Relaxed crystal structures

RuIr3 (Pm-3m), relaxed in PBE:
{"group": "Pm-3m", "cell": {"a": 3.853}, "sites": [["Ru", "1a", 0, 0, 0], ["Ir", "3c", 0, 0.5, 0.5]]}

VOs3 (Pm-3m), relaxed in PBE:
{"group": "Pm-3m", "cell": {"a": 3.836}, "sites": [["V", "1a", 0, 0, 0], ["Os", "3c", 0, 0.5, 0.5]]}

MoIr3 (Pm-3m), relaxed in PBE:
{"group": "Pm-3m", "cell": {"a": 3.886}, "sites": [["Mo", "1a", 0, 0, 0], ["Ir", "3c", 0, 0.5, 0.5]]}

Os3Rh (Pm-3m), relaxed in PBE:
{"group": "Pm-3m", "cell": {"a": 3.844}, "sites": [["Rh", "1a", 0, 0, 0], ["Os", "3c", 0, 0.5, 0.5]]}
